Relaxed structures: amorphous SiO2/HfO2 with an oxide layer of 50% Ba and 50% Eu

Each slab has the added oxide between SiO2 below and HfO2 above. Learned potentials melted, quenched and relaxed it. DFT then relaxed only its middle, for up to 12 steps.

A slab (Ba4Eu4Hf24O106Si24), relaxed in r2SCAN:
162
Lattice="10.5 0 0 0 10.5 0 0 0 29" pbc="T T F"
O 3.771 7.743 5.019
O 9.585 5.311 5.123
O 9.465 2.635 5.246
O 9.933 0.17 5.297
O 1.26 6.575 5.296
O 5.697 9.625 5.3
O 1.648 9.165 5.397
O 7.476 1.032 5.66
Si 2.315 7.725 5.716
O 9.752 8.157 5.676
O 6.062 6.858 5.79
Si 5.131 8.196 5.806
Si 10.224 6.617 5.861
Si 9.016 1.282 6.014
O 4.958 1.707 5.997
Si 0.182 9.459 6.013
Si 6.038 0.501 6.123
Si 9.757 3.975 6.051
O 5.662 4.224 6.365
O 0.708 3.971 6.768
Si 4.71 3.021 6.935
O 3.136 3.356 6.963
Si 5.891 5.716 6.965
O 8.655 4.036 7.24
O 2.402 7.455 7.326
O 9.818 6.382 7.432
O 4.741 8.423 7.377
O 9.345 1.273 7.634
O 0.458 9.829 7.589
O 6.136 0.165 7.682
Si 1.774 3.389 7.833
O 4.539 5.926 7.856
O 7.151 5.95 7.954
Si 8.667 5.42 8.073
Si 3.788 7.325 8.133
O 1.317 1.88 8.264
Si 0.189 0.711 8.423
O 5.104 2.772 8.479
Si 6.567 0.236 9.221
O 2.022 4.272 9.189
O 9.211 5.325 9.563
O 7.278 9.338 9.649
O 7.415 1.58 9.678
O 3.454 7.442 9.723
O 5.095 0.461 9.949
Si 4.646 2.045 9.899
O 10.37 0.432 9.97
O 3.082 2.243 10.235
O 1.246 8.793 10.319
Si 2.354 3.657 10.683
Si 8.44 5.505 10.947
Si 2.264 7.665 10.863
Si 7.214 2.547 11.021
O 7.555 6.888 10.957
Si 7.749 8.564 11.021
O 5.567 2.661 11.097
O 7.591 4.138 11.063
O 1.445 6.271 11.145
Si 0.153 9.745 11.058
O 9.332 8.793 11.25
O 0.898 3.72 11.491
O 3.338 4.176 11.883
O 9.551 5.601 12.114
Si 0.687 5.241 12.179
O 2.915 8.174 12.232
O 6.857 9.075 12.221
O 7.823 1.756 12.256
O 0.584 10.3 12.498
Ba 5.175 6.975 12.73
O 3.667 1.099 12.75
Eu 5.905 0.524 13.052
Hf 3.543 2.88 13.505
O 0.99 5.355 13.72
Eu 2.575 9.876 13.703
Ba 9.859 1.895 13.902
O 5.412 2.596 13.953
O 4.76 9.377 14.048
Ba 9.912 7.326 14.465
O 1.969 2.004 14.636
O 4.129 6.598 14.896
O 7.193 0.955 15.038
O 7.066 7.011 15.077
O 1.18 9.114 15.396
O 3.748 3.606 15.509
O 8.812 5.18 15.902
Eu 5.361 8.596 15.967
Eu 5.665 2.456 16.138
O 9.509 0.274 16.166
Si 7.296 5.842 16.158
O 6.058 4.763 16.268
Si 7.907 0.389 16.385
Hf 3.827 5.521 16.414
Hf 2.113 2.789 16.476
O 4.261 0.138 16.606
O 0.114 2.951 16.665
O 1.863 4.813 16.659
O 7.254 9.506 16.841
Hf 0.621 9.882 17.084
Hf 10.257 4.798 17.251
O 4.136 7.327 17.334
O 7.517 1.582 17.506
O 0.284 6.688 17.643
O 1.55 1.099 17.669
O 7.43 6.481 17.68
O 3.985 2.366 17.912
Hf 3.557 0.072 18.421
O 2.092 9.119 18.404
O 4.112 5.195 18.594
O 9.996 9.181 18.573
O 8.952 4.121 18.74
O 4.787 9.205 19.085
O 1.918 3.643 19.171
Hf 4.153 7.278 19.294
Hf 0.56 7.647 19.308
Hf 0.841 2.088 19.444
Hf 7.593 2.379 19.383
O 6.32 3.947 19.442
Hf 7.618 5.58 19.391
Ba 7.441 9.239 19.378
Hf 4.032 3.509 19.488
O 6.067 1.269 19.948
O 9.401 1.492 19.905
O 2.502 1.175 20.002
O 9.325 6.628 19.982
O 5.986 6.679 19.99
O 2.33 6.791 19.976
O 0.662 2.654 21.579
O 4.168 2.653 21.573
O 7.666 2.654 21.576
O 0.667 7.904 21.589
O 4.169 7.905 21.589
O 7.671 7.908 21.59
O 0.666 0.127 21.776
O 4.167 0.125 21.775
O 7.667 0.126 21.783
O 0.668 5.379 21.776
O 4.168 5.379 21.772
O 7.668 5.381 21.777
Hf 2.417 1.243 22.059
Hf 5.917 1.241 22.061
Hf 9.416 1.244 22.065
Hf 2.418 6.496 22.07
Hf 5.918 6.496 22.069
Hf 9.418 6.497 22.071
Hf 0.667 3.907 23.163
Hf 4.167 3.906 23.157
Hf 7.665 3.905 23.161
Hf 0.667 9.161 23.172
Hf 4.166 9.16 23.172
Hf 7.667 9.158 23.175
O 2.418 2.614 23.528
O 5.916 2.612 23.53
O 9.413 2.614 23.536
O 2.417 7.866 23.543
O 5.918 7.864 23.545
O 9.42 7.866 23.546
O 2.419 5.054 23.59
O 5.915 5.053 23.59
O 9.417 5.054 23.591
O 2.417 10.31 23.593
O 5.914 10.307 23.597
O 9.418 10.309 23.597

A slab (Ba4Eu4Hf24O106Si24), relaxed in r2SCAN:
162
Lattice="10.5 0 0 0 10.5 0 0 0 30" pbc="T T F"
O 0.125 0.099 5.493
O 0.422 7.996 5.551
O 2.744 9.601 5.7
O 8.546 9.056 5.797
O 8.246 1.367 5.918
Si 1.164 9.407 5.959
O 7.656 3.997 6.102
O 8.871 6.288 6.061
Si 9.131 0.048 6.2
Si 9.46 7.758 6.281
O 4.395 0.877 6.65
O 6.388 6.367 6.637
O 4.925 8.612 6.715
Si 7.702 5.45 6.836
Si 7.792 2.586 6.907
Si 3.871 9.848 6.885
O 3.899 6.18 7.358
Si 5.206 7.167 7.398
O 3.931 3.467 7.461
O 6.352 2.299 7.561
O 1.158 9.436 7.571
Si 4.771 2.083 7.693
O 9.299 10.493 7.83
O 9.624 7.905 7.916
O 8.867 2.793 8.119
Si 3.706 4.853 8.293
O 7.91 5.144 8.442
Si 10.282 9.322 8.377
O 3.472 9.816 8.473
O 2.251 5.004 8.992
O 5.641 7.363 8.963
O 4.45 1.598 9.206
Si 8.786 3.986 9.229
O 10.276 4.509 9.552
O 4.776 4.904 9.561
Si 3.731 0.224 9.769
O 0.053 9.285 9.936
Si 1.265 4.551 10.17
Si 5.347 8.162 10.357
O 1.896 3.142 10.635
O 8.278 3.172 10.562
O 4.631 9.628 10.609
O 2.462 0.595 10.698
O 9.103 7.149 10.896
O 6.798 8.346 10.995
Si 5.056 5.466 11.107
O 4.459 7.071 11.213
Si 9.995 8.498 11.216
O 10.479 1.587 11.296
O 6.716 5.756 11.306
Si 1.58 1.79 11.439
O 1.329 5.578 11.403
Si 7.62 7.074 11.611
Si 9.206 2.517 11.805
O 0.797 8.024 12.079
O 9.112 9.524 12.055
O 4.513 4.512 12.223
O 9.876 3.868 12.425
Si 1.037 6.51 12.675
Ba 5.888 2.372 12.759
O 8.332 1.813 12.905
O 2.128 1.904 12.965
O 7.883 7.482 13.169
Eu 3.195 8.705 13.278
Si 8.313 9.094 13.416
O 4.201 0.312 13.533
O 6.913 9.883 13.464
O 10.321 5.992 13.643
O 2.321 6.701 13.599
Si 9.665 4.467 13.923
Si 2.815 0.955 14.182
O 8.076 4.572 14.331
O 1.909 10.133 14.366
Ba 2.621 4.396 14.742
O 9.235 9.305 14.683
O 0.021 3.709 15.016
O 4.569 8.421 14.981
Hf 5.816 10.083 15.034
O 5.997 1.488 15.153
O 3.151 1.931 15.416
O 5.497 4.556 15.451
Ba 9.137 1.37 15.59
Si 7.132 4.58 15.716
Ba 9.772 7.405 16.113
O 7.37 6.038 16.409
Eu 4.924 6.899 16.531
O 6.988 9.619 16.521
O 7.476 3.215 16.561
O 2.912 6.023 16.732
Eu 5.032 2.61 16.798
O 0.939 7.987 18.249
O 6.097 1.144 18.292
O 3.656 3.731 18.288
O 6.037 7.857 18.308
O 0.917 0.846 18.399
O 8.637 0.899 18.385
O 6.12 4.23 18.432
O 3.467 8.016 18.431
O 8.713 8.08 18.407
O 3.435 0.845 18.465
O 1.168 4.37 18.51
Hf 7.314 9.659 18.531
O 8.853 4.25 18.623
Hf 2.129 6.257 18.586
Hf 7.484 2.686 18.845
Eu 7.439 6.081 18.761
Hf 2.088 2.543 18.89
Hf 2.126 9.666 18.865
Hf 9.966 0.849 19.983
Hf 4.818 0.913 19.99
Hf 4.765 4.307 19.97
Hf 10.19 4.447 20.041
Hf 4.798 7.872 19.975
Hf 9.997 7.937 19.994
O 5.899 9.673 20.018
O 0.665 6.257 20.072
O 3.33 6.03 20.221
O 5.786 6.104 20.247
O 0.63 2.59 20.274
O 5.938 2.617 20.313
O 0.681 9.623 20.252
O 8.621 9.673 20.403
O 8.632 2.496 20.489
O 3.349 2.574 20.491
O 8.762 6.189 20.517
O 3.378 9.627 20.458
O 4.533 0.864 22.099
O 9.785 0.865 22.111
O 4.533 4.371 22.105
O 9.784 4.368 22.112
O 4.532 7.864 22.102
O 9.785 7.862 22.111
O 2.006 0.864 22.297
O 7.257 0.865 22.301
O 2.003 4.368 22.292
O 7.258 4.366 22.302
O 2.003 7.861 22.298
O 7.257 7.865 22.304
Hf 3.122 2.617 22.579
Hf 8.375 2.615 22.592
Hf 3.123 6.115 22.584
Hf 8.375 6.117 22.595
Hf 3.121 9.613 22.581
Hf 8.373 9.615 22.593
Hf 0.54 0.863 23.692
Hf 5.783 0.864 23.686
Hf 0.541 4.364 23.693
Hf 5.787 4.365 23.689
Hf 0.538 7.862 23.696
Hf 5.782 7.865 23.69
O 1.688 2.617 24.109
O 4.49 2.616 24.053
O 6.931 2.615 24.113
O 9.745 2.615 24.066
O 1.687 6.11 24.116
O 4.489 6.124 24.063
O 6.931 6.113 24.117
O 9.742 6.121 24.072
O 1.688 9.612 24.114
O 4.49 9.616 24.054
O 6.932 9.616 24.117
O 9.746 9.617 24.065

A slab (Ba4Eu4Hf24O106Si24), relaxed in r2SCAN:
162
Lattice="10.5 0 0 0 10.5 0 0 0 29" pbc="T T F"
O 7.008 1.477 5.023
O 7.602 4.289 5.056
O 7.91 9.407 5.108
O 3.692 1.853 5.223
O 3.615 4.779 5.324
O 8.846 6.849 5.281
O 2.352 7.379 5.399
O 5.194 10.15 5.427
O 0.074 8.82 5.631
O 2.514 9.981 5.725
Si 6.789 10.482 5.667
Si 7.038 2.917 5.793
Si 9.007 8.393 5.834
Si 7.943 5.652 5.928
Si 3.836 0.393 5.977
Si 3.943 3.288 5.978
Si 2.973 6.073 6.146
Si 1.629 8.667 6.119
O 6.534 6.389 6.24
O 5.534 3.272 6.333
O 1.665 5.462 6.897
O 8.116 2.613 6.959
O 2.869 3.189 7.207
O 4.109 6.675 7.152
O 8.678 5.124 7.292
O 6.96 10.434 7.288
O 8.649 8.45 7.432
O 0.127 3.354 7.511
O 3.984 0.674 7.582
Si 5.672 6.67 7.572
Si 1.584 4.051 7.675
O 1.655 8.47 7.746
Si 9.042 3.619 7.807
Si 7.398 9.168 8.208
O 6.181 8.06 8.267
O 5.913 5.393 8.54
Si 3.366 0.349 9.008
O 1.702 0.298 9.075
O 1.977 4.289 9.21
Si 1.795 9.136 9.172
O 8.818 3.493 9.4
O 3.433 9.236 9.434
O 7.812 9.515 9.722
O 4.138 1.316 10.008
O 0.876 8.335 10.211
Si 5.897 5.694 10.262
O 9.166 1.081 10.493
Si 9.332 2.658 10.716
Si 1.583 4.199 10.74
O 7.378 5.924 10.818
O 5.041 7.077 10.776
O 0.39 3.133 10.934
O 5.19 4.367 10.927
Si 8.004 0.022 10.996
O 6.58 0.862 11.032
O 0.973 5.705 11.052
Si 5.016 0.885 11.294
Si 1.179 7.32 11.451
O 2.764 3.823 11.727
O 2.725 7.659 11.824
Si 4.348 8.111 11.845
O 4.451 9.886 11.753
O 8.619 3.217 12.036
Eu 9.098 5.434 11.967
Si 4.338 3.729 12.185
O 4.623 2.057 12.371
O 8.346 9.961 12.445
O 0.06 7.365 12.581
O 4.698 8.077 13.394
O 4.523 4.495 13.549
Eu 3.543 10.294 14.047
O 8.738 5.299 14.075
Ba 8.742 1.671 14.312
Ba 2.764 6.585 14.472
Ba 9.141 8.397 14.474
O 1.968 9.067 14.721
O 0.817 4.744 14.835
O 2.121 1.343 14.972
O 6.427 1.779 15.172
Si 9.78 5.016 15.332
Ba 6.212 4.796 15.439
O 4.465 0.097 16.101
Eu 1.916 3.202 16.115
O 9.34 3.595 16.058
Si 5.268 1.535 16.212
O 4.414 6.443 16.244
O 9.589 6.401 16.175
O 9.724 10.265 16.166
O 4.305 2.878 16.308
Eu 1.454 10.279 16.479
O 0.665 2.007 17.565
O 5.679 1.442 17.833
O 2.774 8.788 17.847
O 0.171 8.351 17.932
O 2.914 4.644 17.96
O 0.282 4.903 17.969
O 8.107 8.334 17.966
O 3.068 1.365 18.117
O 8.453 1.4 18.079
O 5.495 4.794 18.051
O 8.22 4.906 18.072
O 5.324 8.382 18.115
Hf 9.307 9.965 18.138
Hf 9.54 3.224 18.212
Hf 4.366 6.551 18.155
Hf 9.544 6.61 18.259
Hf 4.324 3.158 18.449
Hf 4.298 10.111 18.366
O 0.528 10.344 19.258
Hf 1.609 1.538 19.524
Hf 1.596 4.935 19.521
Hf 6.815 8.348 19.549
Hf 1.608 8.428 19.466
Hf 7.027 1.4 19.551
Hf 6.909 4.878 19.569
O 5.78 6.588 19.735
O 0.49 6.669 19.743
O 5.791 10.228 19.728
O 5.79 3.051 19.821
O 0.446 3.175 19.795
O 2.984 6.706 19.782
O 8.297 3.148 19.968
O 3.015 3.163 20.019
O 8.282 6.666 19.976
O 3.023 10.1 20.015
O 8.277 10.104 19.969
O 1.876 1.412 21.636
O 7.126 1.395 21.635
O 1.877 4.906 21.629
O 7.126 4.896 21.63
O 1.876 8.414 21.633
O 7.126 8.398 21.634
O 4.406 1.403 21.829
O 9.655 1.405 21.831
O 4.405 4.903 21.825
O 9.655 4.903 21.831
O 4.405 8.406 21.827
O 9.653 8.408 21.833
Hf 3.29 3.154 22.114
Hf 8.541 3.152 22.117
Hf 3.293 6.655 22.111
Hf 8.543 6.652 22.116
Hf 3.289 10.155 22.118
Hf 8.539 10.155 22.12
Hf 0.626 1.408 23.223
Hf 5.875 1.398 23.22
Hf 0.631 4.905 23.218
Hf 5.878 4.898 23.215
Hf 0.628 8.408 23.22
Hf 5.877 8.398 23.218
O 7.17 3.146 23.588
O 1.924 3.161 23.591
O 4.729 3.151 23.642
O 9.981 3.157 23.647
O 7.175 6.642 23.588
O 1.927 6.658 23.584
O 4.733 6.652 23.639
O 9.986 6.657 23.642
O 7.17 10.143 23.594
O 1.921 10.159 23.593
O 4.728 10.151 23.646
O 9.979 10.16 23.649

A slab (Ba4Eu4Hf24O106Si24), relaxed in r2SCAN:
162
Lattice="10.5 0 0 0 10.5 0 0 0 30" pbc="T T F"
O 0.666 5.363 5.404
O 9.705 2.914 5.486
O 4.953 0.424 5.844
O 2.442 7.147 5.774
O 10.183 0.298 5.913
O 7.594 1.298 5.924
O 0.193 8.203 6.01
O 2.316 9.972 6.011
Si 10.303 4.247 6.219
Si 0.956 6.766 6.227
Si 9.18 1.547 6.262
O 4.221 5.457 6.252
O 5.508 2.968 6.38
Si 6.073 1.426 6.527
O 6.653 5.391 6.517
O 4.506 8.368 6.472
Si 0.749 9.684 6.476
Si 3.874 9.891 6.547
O 9.153 5.271 6.678
Si 3.725 6.947 6.709
Si 5.353 4.503 6.897
O 0.578 3.699 7.541
Si 7.882 5.614 7.523
O 0.909 6.389 7.826
O 9.308 1.839 7.861
O 6.154 0.969 8.092
O 0.769 9.697 8.109
O 3.804 10.355 8.111
O 7.91 7.113 8.173
O 3.369 6.848 8.306
O 5.13 4.514 8.518
Si 10.492 2.656 8.636
O 7.689 4.542 8.744
O 1.204 1.643 9.014
Si 2.011 6.292 9.012
Si 4.909 0.551 9.061
Si 0.997 0.058 9.494
Si 6.301 4.829 9.618
O 4.294 1.972 9.67
O 2.179 4.864 9.747
Si 8.202 6.92 9.824
O 9.794 3.312 9.884
O 1.648 7.389 10.13
O 9.448 5.919 10.211
O 6.72 6.278 10.283
O 5.395 10.247 10.386
O 10.233 10.144 10.463
O 2.256 10.287 10.496
O 8.438 8.291 10.612
O 5.623 4.08 10.868
Si 4.584 2.831 11.01
Si 9.597 4.444 11.022
Si 2.077 4.588 11.352
Si 9.598 9.052 11.492
O 3.21 3.452 11.688
Si 1.653 7.405 11.744
O 0.573 4.234 11.786
Si 5.318 0.28 11.938
O 5.455 1.896 11.999
O 8.403 4.283 11.995
O 0.141 7.914 12.099
Si 2.374 10.099 12.137
O 2.316 5.972 12.187
O 2.656 8.481 12.374
O 3.857 0.098 12.584
O 8.912 9.66 12.806
O 6.342 9.991 12.869
O 1.272 0.179 13.08
Ba 6.614 5.49 13.145
Si 7.72 10.297 13.74
O 7.955 1.384 13.811
Ba 1.456 2.482 14.441
O 6.979 3.693 14.776
Ba 4.218 8.876 14.951
Si 8.045 2.49 15.053
O 5.811 6.843 15.097
O 7.638 9.559 15.15
O 9.593 2.738 15.398
O 2.246 7.452 15.62
Ba 0.038 9.118 15.562
O 3.28 2.923 16.102
O 4.755 0.595 16.317
O 1.198 0.773 16.342
O 7.381 1.781 16.364
Eu 5.391 3.072 16.432
Hf 6.571 6.678 16.833
O 8.541 6.689 16.775
Eu 6.648 10.364 17.165
Hf 2.128 6.77 17.404
Eu 2.988 1.208 17.608
Eu 9.982 1.804 17.558
O 5.804 5.037 17.59
O 5.798 8.284 17.666
O 0.692 5.269 17.762
O 0.554 7.994 17.896
O 8.769 10.444 18.06
O 8.652 3.339 18.297
Hf 9.676 6.484 18.375
O 3.222 5.379 18.464
O 3.152 8.123 18.506
O 4.864 2.816 18.738
O 1.478 2.704 18.897
O 5.104 0.038 19.111
O 1.514 10.48 19.17
O 8.616 8.044 19.33
Hf 4.902 4.811 19.437
Hf 4.838 8.631 19.603
Hf 1.569 4.669 19.669
O 8.504 5.541 19.758
O 0.937 6.574 19.933
O 5.73 6.675 19.896
Hf 1.493 8.568 19.91
Hf 8.595 10.238 19.994
O 9.781 1.442 20.085
O 7.242 1.311 20.209
Hf 8.484 3.212 20.152
Hf 5.234 1.733 20.364
Hf 1.365 1.474 20.484
O 3.312 1.37 20.646
Hf 7.602 7.05 20.628
O 6.487 3.875 20.665
O 10.396 3.949 20.748
O 3.299 4.297 20.716
O 6.789 9.08 20.715
O 3.257 9.018 20.797
O 10.291 9.37 20.8
O 1.488 2.658 22.377
O 4.991 2.655 22.372
O 8.489 2.659 22.372
O 1.497 7.908 22.359
O 4.991 7.906 22.37
O 8.49 7.909 22.363
O 1.496 5.183 22.561
O 4.994 5.183 22.562
O 8.494 5.186 22.56
O 1.494 10.438 22.556
O 4.995 10.434 22.568
O 8.492 10.436 22.563
Hf 3.243 9.32 22.847
Hf 10.243 9.323 22.841
Hf 3.244 4.067 22.855
Hf 6.744 4.069 22.851
Hf 10.242 4.071 22.856
Hf 6.744 9.321 22.853
Hf 1.496 6.66 23.945
Hf 8.495 6.659 23.948
Hf 1.493 1.402 23.957
Hf 4.994 1.406 23.957
Hf 8.494 1.407 23.956
Hf 4.995 6.653 23.952
O 3.243 2.699 24.331
O 6.741 2.7 24.326
O 10.237 2.703 24.333
O 6.747 7.949 24.325
O 3.238 7.952 24.322
O 10.245 7.954 24.312
O 3.24 0.257 24.376
O 6.746 0.257 24.384
O 10.246 0.259 24.373
O 3.246 5.509 24.377
O 6.745 5.507 24.376
O 10.245 5.514 24.375

A slab (Ba4Eu4Hf24O106Si24), relaxed in r2SCAN:
162
Lattice="10.5 0 0 0 10.5 0 0 0 30" pbc="T T F"
O 9.567 7.525 5.328
O 6.724 8.22 5.307
O 1.742 6.793 5.784
O 4.538 7.1 5.828
Si 8.147 7.855 6.096
Si 5.357 8.448 6.245
Si 0.199 6.823 6.307
O 7.968 3.675 6.477
O 10.166 5.298 6.556
Si 3.17 6.574 6.556
O 4.016 9.436 6.587
O 6.979 1.038 6.769
O 5.403 3.307 6.757
O 3.407 5.007 6.808
O 7.877 6.436 6.941
O 8.493 9.266 6.878
Si 6.842 2.643 7.105
Si 8.683 5.002 7.162
O 6.141 8.973 7.602
Si 7.304 10.127 7.59
Si 4.506 4.257 7.724
O 0.11 7.643 7.709
O 3.148 7.397 7.961
Si 3.329 9.028 8.036
O 1.824 9.548 8.285
O 5.345 5.358 8.637
O 6.963 2.756 8.715
O 3.683 3.305 8.735
O 8.854 4.557 8.736
Si 0.592 8.653 8.872
O 7.638 0.006 9.117
O 9.391 1.949 9.362
Si 8.347 3.203 9.439
O 4.172 9.455 9.352
O 10.077 9.801 9.356
Si 9.052 0.411 9.86
O 2.078 5.101 9.983
O 0.655 7.421 9.991
Si 3.141 3.878 10.167
Si 5.213 5.815 10.227
O 4.477 7.203 10.539
Si 0.972 6.009 10.738
O 4.391 4.586 10.932
Si 4.144 8.791 10.851
O 2.706 2.643 11.041
O 8.048 3.563 10.982
O 10.349 4.888 11.049
O 6.619 5.844 11
O 2.52 8.827 11.183
O 9.048 0.413 11.502
O 1.141 0.922 11.944
Si 9.146 4.325 11.96
O 4.941 9.473 12.034
O 1.383 6.627 12.211
Si 2.376 1.874 12.432
Si 1.59 8.279 12.378
O 0.122 9.03 12.435
Si 10.345 0.164 12.55
Si 6.921 5.877 12.608
O 8.549 5.646 12.665
Ba 6.313 1.928 12.778
O 9.345 3.17 13.03
O 3.634 1.12 13.057
O 6.726 7.402 13.123
O 1.916 2.995 13.525
O 6.227 4.724 13.512
O 2.267 8.423 13.802
O 10.214 0.658 14.064
Eu 3.998 9.711 14.211
Hf 0.194 3.051 14.478
Ba 2.841 5.656 14.568
Si 6.37 7.718 14.701
O 6.311 9.35 14.721
O 7.671 1.119 14.822
Ba 9.898 7.218 14.824
O 0.316 4.883 14.978
O 4.897 7.16 15.045
O 5.148 0.94 15.452
Si 6.593 0.231 15.614
O 7.482 7.014 15.62
Eu 6.111 5.055 15.883
O 4.191 4.029 16.184
O 1.565 7.225 16.198
Eu 9.464 0.582 16.294
O 0.123 2.37 16.291
O 3.156 9.58 16.43
Si 1.893 8.638 16.846
O 0.478 9.528 16.871
O 7.288 10.271 16.988
Eu 3.98 2.049 17.081
O 7.62 4.116 17.065
Ba 0.368 4.556 17.801
O 2.552 3.083 18.492
O 2.091 8.477 18.516
O 5.175 0.715 18.6
O 9.252 0.682 18.649
O 5.421 3.248 18.633
O 5.57 5.811 18.64
O 2.39 5.813 18.704
O 2.115 0.489 18.823
O 8.857 5.804 18.776
O 9.073 8.636 18.752
O 5.587 8.667 18.768
Hf 7.235 4.597 18.938
Hf 7.352 9.662 19.024
Hf 3.868 4.544 19.144
Hf 0.328 9.744 19.072
Hf 3.815 9.704 19.118
O 0.269 2.933 19.997
O 7.525 2.962 20.084
Hf 5.536 1.899 20.22
Hf 2.068 1.974 20.204
Hf 9.187 1.838 20.31
Hf 2.032 6.998 20.253
Hf 9.128 7.081 20.253
Hf 5.599 7.166 20.26
O 0.408 8.278 20.4
O 3.766 8.234 20.465
O 7.345 8.224 20.481
O 7.263 0.476 20.586
O 3.836 3.042 20.621
O 0.318 0.471 20.737
O 3.889 0.47 20.729
O 7.219 5.731 20.741
O 0.354 5.827 20.73
O 3.904 5.748 20.764
O 2.08 1.646 22.366
O 5.591 1.647 22.363
O 9.085 1.653 22.363
O 2.088 6.895 22.358
O 5.583 6.898 22.361
O 9.084 6.9 22.358
O 2.086 4.366 22.554
O 5.584 4.368 22.551
O 9.085 4.373 22.558
O 2.083 9.618 22.555
O 5.584 9.62 22.56
O 9.084 9.623 22.554
Hf 0.334 0.238 22.847
Hf 3.834 0.232 22.846
Hf 7.334 0.238 22.848
Hf 0.336 5.484 22.841
Hf 3.835 5.484 22.841
Hf 7.334 5.486 22.841
Hf 2.084 2.899 23.949
Hf 5.585 2.901 23.945
Hf 9.084 2.9 23.95
Hf 2.083 8.146 23.944
Hf 5.583 8.147 23.947
Hf 9.083 8.15 23.943
O 0.332 1.605 24.324
O 3.836 1.603 24.316
O 7.338 1.605 24.323
O 0.336 6.854 24.312
O 3.834 6.851 24.316
O 7.333 6.854 24.315
O 0.335 4.048 24.372
O 3.835 4.045 24.371
O 7.332 4.048 24.37
O 0.332 9.295 24.371
O 3.831 9.294 24.374
O 7.334 9.296 24.373

A slab (Ba4Eu4Hf24O106Si24), relaxed in r2SCAN:
162
Lattice="10.5 0 0 0 10.5 0 0 0 30" pbc="T T F"
O 8.241 4.316 5.412
O 5.349 4.508 5.544
O 0.232 5.026 5.531
O 10.277 2.437 5.933
O 2.716 5.594 5.945
O 0.695 7.567 6.001
Si 9.689 3.949 6.117
Si 6.854 4.629 6.226
O 0.072 10.287 6.18
Si 1.188 6.043 6.348
O 8.18 1.117 6.373
O 2.595 9.152 6.36
Si 3.985 4.705 6.47
O 5.634 1.477 6.593
Si 9.772 1.103 6.731
O 3.477 3.138 6.708
O 6.851 6.189 6.736
Si 0.996 9.025 6.668
O 5.046 8.304 7.173
Si 7.044 1.832 7.288
Si 4.295 1.884 7.405
O 6.988 3.467 7.378
Si 3.743 9.258 7.509
O 3.729 0.395 7.723
O 9.613 4.097 7.744
O 4.532 5.652 7.72
Si 5.669 6.847 7.676
O 0.929 5.877 7.959
O 0.747 9.041 8.279
O 9.845 1.242 8.383
O 7.288 1.22 8.784
O 4.702 2.615 8.79
Si 10.188 5.199 8.783
O 3.22 8.6 8.902
O 8.946 6.193 9.067
O 6.398 7.083 9.101
Si 8.742 1.225 9.575
O 2.883 4.417 9.612
Si 1.682 8.531 9.581
Si 7.561 6.274 9.94
Si 3.735 3.072 10.065
O 1.665 6.958 10.052
O 0.353 4.719 10.153
O 6.607 5.008 10.291
O 9.118 2.559 10.445
Si 1.851 5.402 10.366
O 8.658 0.037 10.695
O 2.975 1.854 10.682
O 1.635 9.44 10.852
Ba 4.023 10.187 11.018
O 4.706 3.684 11.245
Si 5.348 5.178 11.333
O 4.338 6.4 11.441
O 8.089 6.711 11.463
Si 9.245 2.889 12.023
O 1.983 5.236 11.99
O 6.343 0.416 12.052
Si 7.919 0.216 12.163
O 8.34 4.191 12.33
O 0.202 3.253 12.683
Si 8.6 5.752 12.691
O 8.538 1.649 12.803
O 5.974 5.085 12.836
O 10.187 5.853 13.042
Si 0.861 4.691 13.08
O 8.324 9.591 13.271
Ba 5.752 2.449 13.528
Eu 3.317 6.48 13.643
O 7.829 6.032 14.134
O 1.849 4.783 14.338
Si 6.172 5.874 14.259
O 5.36 7.238 14.305
Si 8.495 9.619 14.889
O 5.272 4.804 15.14
O 9.616 0.357 15.176
O 4.751 1.073 15.52
O 9.008 8.215 15.465
O 1.853 9.864 15.51
O 2.768 7.281 15.666
O 7.176 10.153 15.692
Si 0.528 0.144 15.997
O 7.091 2.9 15.973
O 9.803 4.628 15.967
O 0.98 1.681 16.336
Hf 9.042 6.377 16.351
Eu 9.347 2.616 16.561
O 7.071 6.092 16.6
Hf 6.345 1.134 16.791
Ba 2.074 4.727 16.846
Eu 3.157 1.04 16.944
Ba 5.501 8.166 16.903
Hf 5.991 4.428 17.039
Hf 1.786 8.262 17.008
O 0.324 6.928 17.255
O 0.163 9.77 17.326
O 4.948 2.657 17.661
O 4.444 5.383 17.849
O 7.933 1.56 18.015
O 2.96 9.587 18.023
O 5.4 0.077 18.258
O 8.963 6.129 18.399
O 2.401 6.832 18.494
O 2.561 2.587 18.727
O 9.97 2.794 18.82
O 6.891 4.278 18.892
O 7.522 9.256 18.994
Hf 0.276 6.572 19.351
Eu 9.635 9.822 19.353
O 5.871 6.892 19.522
Hf 4.447 2.661 19.627
Hf 3.976 6.282 19.618
Hf 8.049 2.755 19.747
O 0.921 8.482 19.674
O 1.061 4.809 19.762
Hf 7.645 6.123 19.897
O 0.989 0.716 20.041
O 6.212 1.857 20.04
Hf 1.046 2.777 19.992
Hf 2.433 9.752 19.987
Hf 6.441 10.356 20.043
O 3.798 0.869 20.437
O 9.094 7.596 20.418
O 8.524 0.885 20.514
O 3.977 4.421 20.45
O 8.781 4.504 20.545
O 3.683 8.162 20.48
O 2.295 2.728 22.069
O 7.544 2.721 22.07
O 2.293 6.223 22.069
O 7.543 6.225 22.069
O 2.292 9.721 22.068
O 7.543 9.724 22.07
O 4.822 2.723 22.267
O 10.074 2.722 22.265
O 4.822 6.224 22.264
O 10.072 6.218 22.266
O 4.823 9.723 22.266
O 10.07 9.721 22.266
Hf 3.71 0.972 22.55
Hf 8.959 0.972 22.552
Hf 3.708 4.473 22.552
Hf 8.959 4.47 22.552
Hf 3.708 7.974 22.551
Hf 8.958 7.97 22.551
Hf 1.046 2.722 23.655
Hf 6.296 2.722 23.656
Hf 1.046 6.219 23.656
Hf 6.294 6.223 23.654
Hf 1.045 9.72 23.653
Hf 6.296 9.722 23.657
O 2.342 0.974 24.021
O 7.593 0.975 24.027
O 2.342 4.475 24.028
O 7.59 4.473 24.024
O 2.343 7.972 24.026
O 7.594 7.973 24.028
O 5.15 0.972 24.081
O 10.401 0.972 24.078
O 5.149 4.474 24.079
O 10.399 4.47 24.082
O 5.151 7.975 24.078
O 10.402 7.97 24.076
